Relaxed structures from a DFT study of Ge on Cu's site at the intrinsic stacking fault on (111) in Cu (Fm-3m)

They can include metastable forms and reference structures, such as a clean host or a free molecule. Learned potentials proposed many of the starting structures, and made any amorphous part.

A guest at one site (Cu131Ge), relaxed in r2SCAN:
132
Lattice="7.5852 -4.3793 0 0 8.7586 0 0 0 22.7193" pbc="T T T"
Cu 5.057 -2.919 2.055
Cu 1.264 -0.731 2.052
Cu 3.793 -0.73 2.055
Cu 6.32 -0.73 2.055
Cu -0.001 1.46 2.052
Cu 2.529 1.46 2.052
Cu 5.057 1.46 2.055
Cu 1.264 3.65 2.055
Cu 3.793 3.649 2.055
Cu 6.321 3.649 2.055
Cu 0 5.839 2.055
Cu 2.528 5.839 2.055
Cu 6.321 -3.649 4.115
Cu 2.528 -1.46 4.115
Cu 5.056 -1.459 4.118
Cu 1.264 0.73 4.109
Cu 3.792 0.731 4.115
Cu 6.321 0.73 4.116
Cu 0 2.919 4.115
Cu 2.529 2.919 4.115
Cu 5.057 2.92 4.118
Cu 1.264 5.108 4.118
Cu 3.793 5.109 4.116
Cu 0.001 7.299 4.115
Cu 6.318 -2.188 6.178
Cu 0 0 6.176
Cu 2.528 0 6.176
Cu 5.057 0.002 6.177
Cu 7.583 -0.001 6.177
Cu 1.264 2.189 6.176
Cu 3.795 2.191 6.178
Cu 6.323 2.189 6.177
Cu 2.53 4.378 6.177
Cu 5.057 4.381 6.177
Cu 1.264 6.566 6.178
Cu 3.791 6.568 6.177
Cu 7.575 -2.914 8.232
Cu 3.803 -0.736 8.236
Cu 6.32 -0.728 8.242
Cu 2.539 1.466 8.232
Cu 5.059 1.459 8.242
Cu 7.584 1.458 8.242
Cu 6.311 3.643 8.236
Cu 1.264 3.661 8.236
Cu 3.793 3.652 8.242
Cu 2.53 5.837 8.242
Cu 5.054 5.839 8.242
Cu 1.264 8.017 8.232
Cu 5.06 -1.462 10.318
Cu 7.577 -1.441 10.318
Ge 1.264 0.73 10.324
Cu 3.813 0.728 10.318
Cu 6.321 0.73 10.318
Cu 2.537 2.938 10.318
Cu 5.054 2.918 10.318
Cu 7.573 2.903 10.318
Cu 1.264 5.113 10.318
Cu 3.793 5.109 10.318
Cu 6.301 5.107 10.318
Cu 2.54 7.283 10.318
Cu 7.574 -2.913 12.413
Cu 3.801 -0.735 12.407
Cu 6.318 -0.727 12.401
Cu 2.54 1.466 12.413
Cu 5.061 1.461 12.401
Cu 7.584 1.456 12.401
Cu 6.312 3.644 12.407
Cu 1.264 3.659 12.407
Cu 3.795 3.652 12.401
Cu 2.529 5.835 12.401
Cu 5.053 5.84 12.401
Cu 1.264 8.015 12.413
Cu 2.531 -1.46 14.468
Cu 5.06 -1.462 14.471
Cu 1.264 0.73 14.472
Cu 3.794 0.728 14.468
Cu 6.321 0.73 14.47
Cu 0.001 2.922 14.468
Cu 2.528 2.922 14.468
Cu 5.054 2.918 14.471
Cu 7.583 2.919 14.468
Cu 1.264 5.113 14.471
Cu 3.793 5.109 14.47
Cu 6.32 5.107 14.468
Cu 3.793 -2.19 16.529
Cu 6.323 -2.191 16.53
Cu -0.001 0 16.532
Cu 2.529 0 16.532
Cu 5.057 0 16.529
Cu 1.264 2.19 16.532
Cu 3.791 2.189 16.53
Cu 6.321 2.19 16.529
Cu 0 4.379 16.529
Cu 2.528 4.379 16.529
Cu 5.057 4.379 16.529
Cu 1.264 6.571 16.53
Cu 5.057 -2.919 18.589
Cu 1.264 -0.73 18.592
Cu 3.793 -0.73 18.591
Cu 6.321 -0.73 18.589
Cu 0 1.46 18.592
Cu 2.528 1.46 18.592
Cu 5.056 1.46 18.589
Cu 1.264 3.65 18.591
Cu 3.793 3.649 18.589
Cu 6.321 3.649 18.591
Cu 0 5.839 18.589
Cu 2.528 5.839 18.589
Cu 6.32 -3.649 20.652
Cu 2.529 -1.46 20.652
Cu 5.056 -1.46 20.651
Cu 1.264 0.73 20.652
Cu 3.793 0.73 20.652
Cu 6.321 0.73 20.65
Cu 0 2.92 20.652
Cu 2.529 2.92 20.652
Cu 5.057 2.92 20.651
Cu 1.264 5.109 20.651
Cu 3.793 5.109 20.65
Cu 0 7.298 20.652
Cu 3.793 -2.189 22.713
Cu 6.32 -2.189 22.712
Cu 0 0 22.712
Cu 2.529 0 22.712
Cu 5.057 0 22.713
Cu 1.264 2.19 22.712
Cu 3.793 2.19 22.712
Cu 6.321 2.19 22.713
Cu 0 4.379 22.713
Cu 2.528 4.379 22.713
Cu 5.057 4.379 22.713
Cu 1.264 6.568 22.712

A guest at one site (Cu131Ge), relaxed in r2SCAN:
132
Lattice="7.5852 -4.3793 0 0 8.7586 0 0 0 22.7193" pbc="T T T"
Cu 1.265 -0.731 2.05
Cu 3.792 -0.731 2.05
Cu 0 1.461 2.05
Cu 2.528 1.46 2.042
Cu 5.057 1.461 2.05
Cu 1.263 3.649 2.05
Cu 3.794 3.649 2.05
Cu 5.057 -2.92 2.051
Cu 6.319 -0.729 2.053
Cu 6.323 3.65 2.053
Cu 0 5.839 2.051
Cu 2.528 5.837 2.053
Cu 6.321 -3.647 4.114
Cu 5.055 -1.461 4.114
Cu 7.582 -1.458 4.112
Cu 1.265 0.73 4.107
Cu 3.792 0.73 4.107
Cu 6.321 0.732 4.114
Cu 2.528 2.919 4.107
Cu 5.06 2.921 4.112
Cu 1.262 5.108 4.114
Cu 3.795 5.108 4.114
Cu 0.002 7.298 4.114
Cu 2.528 7.295 4.112
Cu 6.319 -2.189 6.18
Cu 2.528 -0.012 6.163
Cu 5.066 -0.005 6.17
Cu 7.584 0.002 6.18
Cu 1.254 2.196 6.163
Cu 3.803 2.196 6.163
Cu 6.323 2.19 6.18
Cu 2.528 4.389 6.17
Cu 5.058 4.381 6.18
Cu 7.576 4.374 6.17
Cu 1.263 6.567 6.18
Cu 3.793 6.567 6.18
Cu 5.057 -2.92 8.251
Cu 7.565 -2.919 8.251
Cu 3.802 -0.747 8.251
Cu 6.321 -0.73 8.251
Ge 2.528 1.46 8.258
Cu 5.077 1.46 8.251
Cu 6.321 3.649 8.251
Cu 1.254 3.667 8.251
Cu 3.803 3.667 8.251
Cu 0 5.839 8.251
Cu 2.528 5.839 8.251
Cu 1.254 8.012 8.251
Cu 5.059 -1.462 10.326
Cu 7.577 -1.455 10.336
Cu 1.253 0.723 10.344
Cu 3.804 0.723 10.344
Cu 6.323 0.729 10.326
Cu 2.528 2.933 10.344
Cu 5.065 2.924 10.336
Cu 7.583 2.918 10.326
Cu 1.263 5.112 10.326
Cu 3.793 5.112 10.326
Cu 6.318 5.109 10.326
Cu 2.528 7.289 10.336
Cu 5.057 -2.92 12.402
Cu 7.584 -2.918 12.403
Cu 3.792 -0.732 12.403
Cu 6.318 -0.728 12.405
Cu 2.528 1.46 12.407
Cu 5.058 1.461 12.403
Cu 1.262 3.65 12.403
Cu 3.794 3.65 12.403
Cu 6.324 3.651 12.405
Cu 0 5.839 12.402
Cu 2.528 5.835 12.405
Cu 1.265 8.027 12.403
Cu 6.321 -3.649 14.468
Cu 2.528 -1.46 14.467
Cu 5.056 -1.46 14.468
Cu 1.263 0.729 14.469
Cu 3.794 0.729 14.469
Cu 6.321 0.731 14.468
Cu 0 2.92 14.467
Cu 2.528 2.921 14.469
Cu 5.057 2.92 14.467
Cu 1.264 5.109 14.468
Cu 3.793 5.109 14.468
Cu 0.001 7.298 14.468
Cu 3.792 -2.19 16.527
Cu 6.321 -2.189 16.527
Cu -0.001 0 16.528
Cu 2.528 0 16.528
Cu 5.057 0 16.528
Cu 1.264 2.19 16.528
Cu 3.793 2.19 16.528
Cu 6.321 2.19 16.527
Cu 0 4.379 16.527
Cu 2.528 4.38 16.528
Cu 5.057 4.379 16.527
Cu 1.265 6.569 16.527
Cu 5.057 -2.92 18.587
Cu 1.264 -0.73 18.588
Cu 3.793 -0.73 18.588
Cu 6.321 -0.73 18.588
Cu 0 1.46 18.588
Cu 2.528 1.46 18.587
Cu 5.057 1.46 18.588
Cu 1.264 3.65 18.588
Cu 3.793 3.65 18.588
Cu 6.321 3.649 18.588
Cu 0 5.839 18.587
Cu 2.528 5.839 18.588
Cu 6.321 -3.649 20.649
Cu 2.528 -1.46 20.647
Cu 5.057 -1.46 20.649
Cu 1.264 0.73 20.647
Cu 3.793 0.73 20.647
Cu 6.321 0.73 20.649
Cu -0.001 2.92 20.647
Cu 2.528 2.92 20.647
Cu 5.057 2.92 20.647
Cu 1.264 5.109 20.649
Cu 3.793 5.109 20.649
Cu 0 7.299 20.649
Cu 6.321 -2.189 22.71
Cu 0.001 0 22.709
Cu 2.528 -0.001 22.706
Cu 5.056 0 22.709
Cu 7.584 0 22.71
Cu 1.263 2.19 22.706
Cu 3.794 2.19 22.706
Cu 6.321 2.191 22.71
Cu 2.528 4.379 22.709
Cu 5.058 4.379 22.71
Cu 1.265 6.568 22.71
Cu 3.792 6.568 22.71

A guest at one site (Cu131Ge), relaxed in r2SCAN:
132
Lattice="7.5852 -4.3793 0 0 8.7586 0 0 0 22.7193" pbc="T T T"
Cu 5.053 -2.918 2.047
Cu 1.264 -0.73 2.042
Cu 3.793 -0.727 2.049
Cu 6.319 -0.731 2.049
Cu 0 1.459 2.042
Cu 2.532 1.462 2.047
Cu 5.059 1.458 2.049
Cu 1.266 3.648 2.049
Cu 6.321 3.65 2.042
Cu 3.793 3.652 2.049
Cu 0 5.835 2.047
Cu 2.526 5.838 2.049
Cu 6.31 -3.643 4.097
Cu 2.537 -1.465 4.105
Cu 5.056 -1.458 4.116
Cu 1.275 0.736 4.097
Cu 3.795 0.73 4.116
Cu 6.32 0.728 4.116
Cu 0 2.93 4.105
Cu 2.53 2.921 4.116
Cu 5.048 2.914 4.105
Cu 1.265 5.107 4.116
Cu 3.79 5.109 4.116
Cu 0 7.287 4.097
Cu 3.792 -2.189 6.187
Cu 6.311 -2.173 6.187
Ge 0 0 6.188
Cu 2.548 0 6.187
Cu 5.057 0 6.188
Cu 1.274 2.207 6.187
Cu 3.793 2.19 6.187
Cu 6.311 2.173 6.187
Cu 0 4.379 6.187
Cu 2.528 4.379 6.188
Cu 5.037 4.38 6.187
Cu 1.274 6.552 6.187
Cu 5.047 -2.914 8.268
Cu 1.275 -0.736 8.277
Cu 3.795 -0.73 8.259
Cu 6.32 -0.728 8.259
Cu 0 1.472 8.277
Cu 2.538 1.465 8.268
Cu 5.056 1.458 8.259
Cu 3.791 3.65 8.259
Cu 6.31 3.643 8.277
Cu 1.265 3.651 8.259
Cu 0 5.828 8.268
Cu 2.529 5.837 8.259
Cu 6.321 -3.65 10.333
Cu 2.531 -1.461 10.33
Cu 5.058 -1.458 10.328
Cu 1.264 0.73 10.333
Cu 3.793 0.728 10.328
Cu 6.319 0.731 10.328
Cu 0 2.923 10.33
Cu 2.527 2.921 10.328
Cu 5.054 2.918 10.33
Cu 1.266 5.11 10.328
Cu 3.792 5.107 10.328
Cu 0 7.299 10.333
Cu 5.056 -2.919 12.4
Cu 1.265 -0.731 12.404
Cu 3.793 -0.73 12.401
Cu 6.321 -0.73 12.401
Cu 0 1.461 12.404
Cu 2.529 1.46 12.4
Cu 5.057 1.46 12.401
Cu 1.264 3.649 12.401
Cu 3.793 3.65 12.401
Cu 6.32 3.649 12.404
Cu 0 5.839 12.4
Cu 2.528 5.839 12.401
Cu 6.321 -3.649 14.466
Cu 2.529 -1.46 14.465
Cu 5.057 -1.46 14.464
Cu 1.265 0.73 14.466
Cu 3.792 0.73 14.464
Cu 6.321 0.73 14.464
Cu 0 2.92 14.465
Cu 2.528 2.919 14.464
Cu 5.056 2.919 14.465
Cu 1.264 5.109 14.464
Cu 3.793 5.109 14.464
Cu 0 7.298 14.466
Cu 3.793 -2.19 16.524
Cu 6.321 -2.189 16.524
Cu 0 0 16.524
Cu 2.529 0 16.524
Cu 5.057 0 16.523
Cu 1.264 2.19 16.524
Cu 3.792 2.19 16.524
Cu 6.321 2.189 16.524
Cu 0 4.38 16.524
Cu 2.528 4.379 16.523
Cu 5.056 4.379 16.524
Cu 1.265 6.569 16.524
Cu 5.056 -2.919 18.584
Cu 1.264 -0.73 18.584
Cu 3.793 -0.73 18.585
Cu 6.321 -0.73 18.585
Cu 0 1.46 18.584
Cu 2.529 1.46 18.584
Cu 5.057 1.46 18.585
Cu 1.264 3.649 18.585
Cu 3.792 3.65 18.585
Cu 6.321 3.649 18.584
Cu 0 5.839 18.584
Cu 2.528 5.839 18.585
Cu 6.32 -3.649 20.642
Cu 2.528 -1.459 20.645
Cu 5.056 -1.46 20.646
Cu 1.265 0.731 20.642
Cu 3.793 0.731 20.646
Cu 6.322 0.729 20.646
Cu 0 2.919 20.645
Cu 2.529 2.919 20.646
Cu 5.057 2.92 20.645
Cu 1.264 5.108 20.646
Cu 3.792 5.11 20.646
Cu 0 7.298 20.642
Cu 3.791 -2.189 22.708
Cu 6.32 -2.19 22.704
Cu 0 0 22.696
Cu 2.529 0.001 22.704
Cu 5.057 0 22.706
Cu 1.265 2.189 22.704
Cu 3.795 2.191 22.708
Cu 6.322 2.189 22.704
Cu 0 4.377 22.708
Cu 2.528 4.379 22.706
Cu 5.057 4.38 22.704
Cu 1.263 6.568 22.704

A guest at one site (Cu131Ge), relaxed in r2SCAN:
132
Lattice="7.5852 -4.3793 0 0 8.7586 0 0 0 22.7193" pbc="T T T"
Cu 5.057 -2.92 2.059
Cu 7.565 -2.92 2.059
Cu 3.802 -0.747 2.059
Cu 6.321 -0.73 2.059
Ge 2.528 1.46 2.059
Cu 5.076 1.46 2.059
Cu 6.321 3.649 2.059
Cu 1.254 3.666 2.059
Cu 3.802 3.666 2.059
Cu 0 5.839 2.059
Cu 2.528 5.839 2.059
Cu 1.254 8.012 2.059
Cu 5.058 -1.462 4.131
Cu 7.576 -1.455 4.141
Cu 1.254 0.724 4.149
Cu 3.803 0.724 4.149
Cu 6.323 0.73 4.131
Cu 2.528 2.932 4.149
Cu 5.066 2.925 4.141
Cu 7.584 2.918 4.131
Cu 1.263 5.111 4.131
Cu 3.794 5.111 4.131
Cu 6.319 5.109 4.131
Cu 2.528 7.288 4.141
Cu 3.795 -2.188 6.197
Cu 6.321 -2.192 6.197
Cu 2.528 0 6.204
Cu 5.06 -0.002 6.199
Cu 1.264 2.189 6.204
Cu 3.792 2.189 6.204
Cu 6.321 2.187 6.197
Cu 0.002 4.381 6.197
Cu 2.528 4.383 6.199
Cu 5.054 4.381 6.197
Cu 7.582 4.377 6.199
Cu 1.262 6.57 6.197
Cu 5.057 -2.92 8.258
Cu 1.263 -0.73 8.26
Cu 3.794 -0.73 8.26
Cu 6.323 -0.731 8.256
Cu 0 1.459 8.26
Cu 2.528 1.46 8.268
Cu 5.057 1.459 8.26
Cu 6.319 3.648 8.256
Cu 1.265 3.65 8.26
Cu 3.792 3.65 8.26
Cu 0 5.839 8.258
Cu 2.528 5.841 8.256
Cu 2.528 -1.46 10.323
Cu 5.058 -1.46 10.322
Cu 1.263 0.729 10.325
Cu 3.794 0.729 10.325
Cu 6.321 0.729 10.322
Cu 0 2.919 10.323
Cu 2.528 2.921 10.325
Cu 5.057 2.919 10.323
Cu 7.584 2.92 10.322
Cu 1.265 5.11 10.322
Cu 3.792 5.11 10.322
Cu 6.321 5.108 10.322
Cu 5.057 -2.92 12.393
Cu 7.584 -2.919 12.394
Cu 3.793 -0.731 12.394
Cu 6.321 -0.73 12.394
Cu 2.528 1.46 12.394
Cu 5.058 1.46 12.394
Cu 6.321 3.65 12.394
Cu 1.264 3.65 12.394
Cu 3.793 3.65 12.394
Cu 0 5.839 12.393
Cu 2.528 5.839 12.394
Cu 1.264 8.028 12.394
Cu 6.321 -3.649 14.458
Cu 2.528 -1.46 14.457
Cu 5.057 -1.46 14.458
Cu 1.264 0.73 14.457
Cu 3.793 0.73 14.457
Cu 6.321 0.73 14.458
Cu -0.001 2.92 14.457
Cu 2.528 2.92 14.457
Cu 5.057 2.92 14.457
Cu 1.264 5.109 14.458
Cu 3.793 5.109 14.458
Cu 0 7.299 14.458
Cu 6.321 -2.189 16.518
Cu 0 0 16.517
Cu 2.528 -0.001 16.515
Cu 5.056 0 16.517
Cu 7.584 0 16.518
Cu 1.263 2.19 16.515
Cu 3.794 2.19 16.515
Cu 6.321 2.191 16.518
Cu 2.528 4.379 16.517
Cu 5.058 4.379 16.518
Cu 1.265 6.568 16.518
Cu 3.792 6.568 16.518
Cu 5.057 -2.92 18.579
Cu 1.265 -0.731 18.576
Cu 3.792 -0.731 18.576
Cu 6.319 -0.729 18.58
Cu 0 1.461 18.576
Cu 2.528 1.46 18.569
Cu 5.057 1.461 18.576
Cu 1.263 3.649 18.576
Cu 3.794 3.649 18.576
Cu 6.323 3.651 18.58
Cu 0 5.839 18.579
Cu 2.528 5.837 18.58
Cu 6.321 -3.647 20.64
Cu 5.055 -1.461 20.64
Cu 7.582 -1.458 20.638
Cu 1.264 0.73 20.633
Cu 3.792 0.73 20.633
Cu 6.321 0.732 20.64
Cu 2.528 2.919 20.633
Cu 5.06 2.922 20.638
Cu 1.262 5.108 20.64
Cu 3.795 5.108 20.64
Cu 0.002 7.298 20.64
Cu 2.528 7.295 20.638
Cu 6.319 -2.19 22.707
Cu 2.528 -0.012 22.688
Cu 5.066 -0.005 22.697
Cu 7.584 0.002 22.707
Cu 1.254 2.196 22.688
Cu 3.803 2.196 22.688
Cu 6.323 2.19 22.707
Cu 2.528 4.39 22.697
Cu 5.058 4.381 22.707
Cu 7.576 4.374 22.697
Cu 1.263 6.567 22.707
Cu 3.794 6.567 22.707

A guest at one site (Cu131Ge), relaxed in r2SCAN:
132
Lattice="7.5852 -4.3793 0 0 8.7586 0 0 0 22.7193" pbc="T T T"
Cu 5.048 -2.914 2.077
Cu 1.275 -0.736 2.086
Cu 3.795 -0.73 2.067
Cu 6.32 -0.728 2.067
Cu 0 1.472 2.086
Cu 2.537 1.465 2.077
Cu 5.056 1.458 2.067
Cu 3.79 3.649 2.067
Cu 6.31 3.643 2.086
Cu 1.265 3.651 2.067
Cu 0 5.829 2.077
Cu 2.53 5.837 2.067
Cu 6.321 -3.65 4.14
Cu 2.532 -1.462 4.135
Cu 5.059 -1.459 4.133
Cu 1.264 0.73 4.14
Cu 3.793 0.727 4.133
Cu 6.319 0.731 4.133
Cu 0 2.924 4.135
Cu 2.526 2.921 4.133
Cu 5.053 2.918 4.135
Cu 1.266 5.111 4.133
Cu 3.793 5.107 4.133
Cu 0 7.299 4.14
Cu 3.794 -2.191 6.193
Cu 6.322 -2.189 6.197
Cu 0 0 6.205
Cu 2.529 -0.001 6.197
Cu 5.057 0 6.195
Cu 1.263 2.19 6.197
Cu 3.791 2.189 6.193
Cu 6.32 2.19 6.197
Cu 0 4.382 6.193
Cu 2.528 4.379 6.195
Cu 5.057 4.378 6.197
Cu 1.265 6.569 6.197
Cu 5.057 -2.92 8.256
Cu 1.265 -0.731 8.258
Cu 3.793 -0.731 8.254
Cu 6.322 -0.729 8.254
Cu 0 1.461 8.258
Cu 2.528 1.46 8.256
Cu 5.056 1.46 8.254
Cu 3.792 3.649 8.254
Cu 6.32 3.649 8.258
Cu 1.264 3.65 8.254
Cu 0 5.84 8.256
Cu 2.529 5.839 8.254
Cu 6.321 -3.649 10.32
Cu 2.529 -1.46 10.32
Cu 5.057 -1.46 10.319
Cu 1.265 0.73 10.32
Cu 3.793 0.73 10.319
Cu 6.321 0.73 10.319
Cu 0 2.92 10.32
Cu 2.528 2.92 10.319
Cu 5.056 2.919 10.32
Cu 1.264 5.109 10.319
Cu 3.792 5.109 10.319
Cu 0 7.298 10.32
Cu 5.056 -2.919 12.389
Cu 1.265 -0.73 12.39
Cu 3.793 -0.73 12.391
Cu 6.321 -0.73 12.391
Cu 0 1.46 12.39
Cu 2.529 1.46 12.389
Cu 5.057 1.46 12.391
Cu 1.264 3.649 12.391
Cu 3.792 3.65 12.391
Cu 6.321 3.649 12.39
Cu 0 5.838 12.389
Cu 2.528 5.839 12.391
Cu 6.32 -3.649 14.452
Cu 2.528 -1.46 14.454
Cu 5.056 -1.46 14.455
Cu 1.265 0.731 14.452
Cu 3.793 0.731 14.455
Cu 6.322 0.729 14.455
Cu 0 2.919 14.454
Cu 2.529 2.919 14.455
Cu 5.057 2.92 14.454
Cu 1.264 5.108 14.455
Cu 3.792 5.11 14.455
Cu 0 7.298 14.452
Cu 3.791 -2.189 16.516
Cu 6.32 -2.19 16.513
Cu 0 0 16.505
Cu 2.529 0.001 16.513
Cu 5.057 0 16.515
Cu 1.265 2.189 16.513
Cu 3.794 2.191 16.516
Cu 6.322 2.189 16.513
Cu 0 4.377 16.516
Cu 2.528 4.379 16.515
Cu 5.057 4.38 16.513
Cu 1.263 6.568 16.513
Cu 5.053 -2.918 18.575
Cu 1.264 -0.73 18.57
Cu 3.793 -0.727 18.577
Cu 6.319 -0.731 18.577
Cu 0 1.459 18.57
Cu 2.532 1.462 18.575
Cu 5.059 1.459 18.577
Cu 1.266 3.648 18.577
Cu 6.321 3.65 18.57
Cu 3.793 3.652 18.577
Cu 0 5.835 18.575
Cu 2.526 5.838 18.577
Cu 6.31 -3.643 20.624
Cu 2.537 -1.465 20.633
Cu 5.056 -1.458 20.642
Cu 1.275 0.736 20.624
Cu 3.795 0.73 20.642
Cu 6.32 0.728 20.642
Cu 0 2.93 20.633
Cu 2.53 2.921 20.642
Cu 5.048 2.914 20.633
Cu 1.265 5.107 20.642
Cu 3.79 5.109 20.642
Cu 0 7.287 20.624
Cu 3.793 -2.19 22.714
Cu 6.311 -2.173 22.714
Ge 0 0 22.714
Cu 2.548 0 22.714
Cu 5.057 0 22.714
Cu 1.274 2.207 22.714
Cu 3.793 2.19 22.714
Cu 6.311 2.173 22.714
Cu 0 4.379 22.714
Cu 2.528 4.379 22.714
Cu 5.037 4.379 22.714
Cu 1.274 6.552 22.714
